Crystal record: YRh2P2 (P4/nmm)

This crystal was built from YIr2P2 (P4/nmm; itself a constructed crystal) by replacing Ir by Rh.

The geometry is from r2SCAN (VASP, 450 eV cutoff) under symmetry constraints. Single-point runs followed with the hybrid HSE06 (VASP). Values from PBEsol (Quantum ESPRESSO) and the machine-learned potential SevenNet-l3i5 follow a separate relaxation.

Computing times, on virtual CPUs of a shared Intel Xeon server
Method | k-points | One run
r2SCAN (VASP) | 8×8×3 | not given
PBEsol (Quantum ESPRESSO) | 8×8×3 | 2.4 min on 8 CPUs
SCAN (VASP) | 8×8×3 | not given
rMS-RPBEl (VASP) | 8×8×3 | not given
HSE06 (VASP) | 8×8×4 | not given
SevenNet-l3i5 | n/a | under 1 s on 1 CPU
PBEsol+DMFT (w2dynamics) | 8×8×4 | not given
One run is the wall time to compute the 10-atom cell from scratch, at fixed geometry with those k-points, plus any analysis of its bands, orbitals and charges, which differs between methods. HSE06 (VASP) takes its exact exchange from every second k-point along each axis. DMFT's k-points and times are for primitive cells, which can have fewer atoms, and one run covers its bands and all the iterations of its loop.

The formation energy's elemental references include orthorhombic P. HSE06 tends to make a metal's bands too wide and its moments too large, so a GGA is often nearer to measurement. The density of states is a broadened average over interpolated bands, and can be 20% or more from the value at the Fermi level itself.

Method | Formation energy (eV/atom) | Volume per atom (Å³) | Bulk modulus (GPa) | Density of states at E_F (states/eV per atom)
r2SCAN | −1.192 | 15.89 | n/a | 0.47
HSE06 | n/a | n/a | n/a | 0.31
PBEsol | −1.183 | 15.56 | n/a | 0.48
SevenNet-l3i5 | −1.122 | 16.22 | 159 | n/a

It has no band gap in r2SCAN, and the states at the Fermi level are mainly Rh d. It has none in HSE06 either. Dynamical mean-field theory (PBEsol+DMFT in w2dynamics; U = 4.5 eV and J = 0.67 eV on Rh d; a static U of 2 eV on P p) describes the paramagnet at 600 K. Such results depend on U and J, and some true Mott insulators stay metals. The paramagnet is a Fermi liquid. It has a mass enhancement of 1.1 and no large unscreened d moment.

At 0 K, SevenNet-l3i5 finds no imaginary vibration in a supercell of 40 atoms.

The crystal is tetragonal (P4/nmm). Its primitive cell in fractional coordinates:
a, b, c = 4.1, 4.1, 9.455 Å; α, β, γ = 90°, 90°, 90°
P 0 0 0.5
P 0.5 0.5 0.5
P 0.5 0 0.8603
P 0 0.5 0.1397
Y 0.5 0 0.2581
Y 0 0.5 0.7419
Rh 0 0 0
Rh 0.5 0.5 0
Rh 0.5 0 0.6136
Rh 0 0.5 0.3864